Relaxed structures: I-42d CuGaTe2(110) on F-43m CdSe(110)

1 cell of CuGaTe2(110) on 2 of CdSe(110), with [1-1-1] along [1-1-2]; the film is strained by +2.1% and +1.8% in the plane and −1.3% along its normal. The learned potential PET-MAD placed the film on the substrate, for up to three pairs of terminations. DFT then relaxed up to 6 Å on each side of the interface, with the rest of the substrate held and the rest of the film rigid, and the same atoms of each slab alone.

The interface (22 Cd, 11 Cu, 11 Ga, 22 Se and 22 Te atoms), relaxed in r2SCAN+rVV10:
88
Lattice="4.3211 6.1109 0 -4.3211 6.1109 0 0 0 60.48" pbc="T T F"
Se -2.155 7.804 7.688
Se 2.166 7.804 7.688
Cd 0.005 0.479 8.42
Cd 0.005 6.59 8.42
Cd -2.156 3.071 9.913
Cd 2.165 3.071 9.913
Se 0.004 4.597 10.083
Se 0.004 10.708 10.083
Cd 0.005 0.041 12.239
Cd 0.005 6.152 12.239
Se -2.156 7.685 12.15
Se 2.165 7.685 12.15
Cd -2.161 3.055 14.345
Cd 2.161 3.055 14.345
Se 0 4.583 14.345
Se 0 10.694 14.345
Cd 0 0 16.505
Cd 0 6.111 16.505
Se -2.161 7.639 16.505
Se 2.161 7.639 16.505
Cd -2.16 3.055 18.666
Cd 2.16 3.055 18.666
Se 0 4.583 18.666
Se 0 10.694 18.666
Cd 0 0 20.827
Cd 0 6.111 20.827
Se -2.161 7.639 20.827
Se 2.161 7.639 20.827
Cd -2.161 3.055 22.987
Cd 2.161 3.055 22.987
Se 0 4.583 22.987
Se 0 10.694 22.987
Cd 0.003 0.016 25.129
Cd 0.005 6.135 25.12
Se -2.158 7.649 25.14
Se 2.166 7.662 25.167
Cd -2.148 3.109 27.315
Se 0.024 4.598 27.257
Cd -2.155 9.15 27.323
Se -0.008 10.713 27.283
Cd -0.088 6.079 29.447
Cd -4.237 6.156 29.421
Se 2.15 7.64 29.494
Se -2.14 7.704 29.505
Ga 2.26 8.993 31.54
Te 0.072 4.37 31.64
Cu -2.197 8.942 31.559
Te -0.037 10.405 31.578
Te -2.102 7.402 33.596
Cu -0.004 5.905 33.679
Te 2.111 7.406 33.656
Ga 0.011 12.032 33.68
Te -0.044 4.348 35.704
Ga -2.164 8.951 35.74
Cu 2.164 8.95 35.72
Te 0.049 10.459 35.794
Ga 0.005 5.9 37.833
Te 2.212 7.403 37.778
Cu 0.005 12.023 37.833
Te -2.202 7.404 37.885
Cu -2.156 8.967 39.927
Ga 2.166 8.956 39.927
Te -0.041 10.46 39.875
Te 0.051 4.348 39.982
Cu 0.005 5.912 42.024
Te -2.109 7.403 41.969
Ga 0.005 12.011 42.024
Te 2.119 7.404 42.075
Te -0.041 4.349 44.066
Ga -2.155 8.956 44.118
Cu 2.165 8.967 44.117
Te 0.051 10.459 44.172
Ga 0.005 5.9 46.215
Te 2.212 7.403 46.16
Cu 0.005 12.023 46.215
Te -2.202 7.404 46.266
Ga 2.153 8.943 48.313
Cu -2.145 8.975 48.324
Te -0.033 10.473 48.252
Te 0.039 4.338 48.37
Te -2.041 7.355 50.339
Te 2.107 7.371 50.441
Ga 0.03 12.058 50.39
Cu 0.046 5.738 50.545
Cu -2.061 3.324 51.886
Ga 2.062 3.326 51.899
Te 0.034 10.557 52.542
Te -0.012 4.472 52.787

The strained slab of I-42d CuGaTe2(110) alone (11 Cu, 11 Ga and 22 Te atoms), relaxed in r2SCAN+rVV10:
44
Lattice="4.3211 6.1109 0 -4.3211 6.1109 0 0 0 34.56" pbc="T T F"
Te 0.036 4.46 6.544
Te -0.016 10.539 6.776
Ga -2.044 3.311 7.412
Cu 2.087 3.304 7.402
Cu -0.041 5.744 8.767
Te -2.094 7.375 8.869
Ga -0.012 12.052 8.92
Te 2.053 7.35 8.963
Te -0.029 4.341 10.938
Ga -2.14 8.944 10.997
Cu 2.153 8.966 10.976
Te 0.049 10.481 11.051
Te 2.212 7.405 13.035
Ga 0.005 5.902 13.09
Te -2.202 7.406 13.142
Cu 0.005 12.025 13.09
Te -0.041 10.461 15.132
Te 0.051 4.35 15.239
Cu -2.157 8.969 15.184
Ga 2.166 8.957 15.184
Te -2.109 7.405 17.226
Cu 0.005 5.914 17.281
Te 2.119 7.406 17.332
Ga 0.005 12.012 17.281
Te -0.041 4.351 19.323
Ga -2.155 8.957 19.375
Cu 2.164 8.969 19.374
Te 0.051 10.461 19.43
Te 2.212 7.405 21.417
Ga 0.005 5.902 21.472
Te -2.202 7.406 21.523
Cu 0.005 12.025 21.472
Te -0.033 10.475 23.509
Te 0.038 4.34 23.627
Ga 2.153 8.945 23.57
Cu -2.145 8.977 23.581
Te -2.041 7.357 25.596
Ga 0.03 12.06 25.647
Te 2.107 7.373 25.698
Cu 0.046 5.74 25.802
Cu -2.061 3.326 27.143
Ga 2.062 3.328 27.156
Te 0.034 10.559 27.799
Te -0.012 4.473 28.044
